Relaxed structures: P-43n Ag3PO4(100) on Fm-3m MgO(100)

2 cells of Ag3PO4(100) on 8 of MgO(100), with [011] along [001]; the film is strained by −1.1% and −1.1% in the plane and +1.7% along its normal. The learned potential PET-MAD placed the film on the substrate, for up to three pairs of terminations. DFT then relaxed up to 6 Å on each side of the interface, with the rest of the substrate held and the rest of the film rigid, and the same atoms of each slab alone.

The strained slab of P-43n Ag3PO4(100) alone (48 Ag, 64 O and 16 P atoms), relaxed in r2SCAN+rVV10:
128
Lattice="5.9181 5.9181 0 -5.9181 5.9181 0 0 0 38.4" pbc="T T F"
O 0.328 7.748 7.529
Ag 1.038 9.751 7.479
O 0.127 1.742 7.609
O -4.031 5.766 7.599
O 2.049 5.815 7.743
P -4.855 6.8 8.443
P 1.183 6.827 8.475
Ag -1.729 8.168 8.481
Ag -1.785 2.261 8.561
Ag -1.921 5.354 8.562
Ag 4.067 5.361 8.621
O -3.812 7.677 9.208
O 0.141 6.088 9.394
O 2.076 7.765 9.358
O -5.707 5.976 9.484
Ag 1.099 3.862 9.629
Ag 1.074 9.733 10.33
O -1.059 9.004 10.61
O -0.89 3.062 10.705
O -2.774 4.759 10.684
O 3.009 4.804 10.78
Ag -3.064 6.825 11.534
Ag -0.057 0.932 11.588
P -1.817 3.915 11.588
Ag -0.041 6.913 11.556
Ag 2.884 6.875 11.617
P -1.947 9.818 11.588
O -2.707 2.993 12.473
O -1.007 4.873 12.484
O -2.779 8.829 12.453
O -1.058 10.689 12.502
Ag 1.05 3.864 13.107
Ag 1.05 9.783 13.107
O 0.16 1.801 13.743
O -3.983 5.928 13.746
O 1.935 5.928 13.746
O 0.16 7.719 13.743
Ag -1.913 2.397 14.627
Ag -1.912 5.342 14.628
Ag 4.006 5.342 14.628
P -4.871 6.824 14.642
P 1.047 6.824 14.642
Ag -1.914 8.316 14.627
O -5.779 5.946 15.537
O 0.139 5.946 15.537
O -3.968 7.703 15.539
O 1.95 7.703 15.539
Ag 1.048 3.866 16.149
Ag 1.048 9.784 16.149
O -1.034 2.96 16.77
O -2.791 4.772 16.777
O 3.127 4.772 16.777
O -1.034 8.879 16.77
Ag -0.414 0.91 17.685
P -1.909 3.866 17.669
Ag -3.391 6.824 17.69
Ag -0.414 6.828 17.685
Ag 2.527 6.824 17.69
P -1.909 9.784 17.669
O -2.802 2.977 18.568
O -1.013 4.754 18.566
O -2.802 8.895 18.568
O -1.013 10.672 18.566
Ag 1.05 3.864 19.189
Ag 1.05 9.783 19.189
O 0.16 1.801 19.825
O -3.983 5.928 19.828
O 1.935 5.928 19.828
O 0.16 7.719 19.825
Ag -1.913 2.397 20.71
Ag -1.912 5.342 20.71
Ag 4.006 5.342 20.71
P -4.871 6.824 20.724
P 1.047 6.824 20.724
Ag -1.914 8.316 20.71
O -5.779 5.946 21.619
O 0.139 5.946 21.619
O -3.968 7.703 21.622
O 1.95 7.703 21.622
Ag 1.048 3.866 22.231
Ag 1.048 9.784 22.231
O -1.034 2.96 22.852
O -2.791 4.772 22.859
O 3.127 4.772 22.859
O -1.034 8.879 22.852
Ag -0.414 0.91 23.767
P -1.909 3.866 23.751
Ag -3.391 6.824 23.772
Ag -0.414 6.828 23.767
Ag 2.527 6.824 23.772
P -1.909 9.784 23.751
O -1.013 4.754 24.648
O -1.013 10.672 24.648
O -2.802 2.977 24.65
O -2.802 8.895 24.65
Ag 1.05 3.864 25.271
Ag 1.05 9.783 25.271
O 0.146 1.748 25.893
O -3.928 5.936 25.925
O 1.914 5.996 25.899
O 0.068 7.726 25.921
Ag -1.914 2.475 26.817
Ag 3.974 5.392 26.803
P -4.875 6.793 26.803
P 1.013 6.875 26.804
Ag -1.936 5.371 26.9
Ag -1.92 8.408 26.905
O -5.76 5.884 27.681
O 0.152 5.951 27.712
O -4.014 7.714 27.712
O 1.895 7.783 27.684
Ag 1.028 3.874 28.062
Ag 1.028 9.795 28.519
O -1.063 2.983 28.964
O 3.115 4.779 28.96
O -2.784 4.868 29.179
O -1.084 8.811 29.172
Ag -0.539 0.936 29.856
Ag -0.54 6.727 29.896
Ag 2.572 6.828 29.861
Ag -3.355 6.957 29.9
P -1.936 3.82 29.975
P -1.931 9.864 29.969
O -2.815 2.875 30.772
O 4.877 4.89 30.759
O 2.99 3.104 30.856
Ag 1.031 3.885 30.924
O -0.929 4.664 30.852
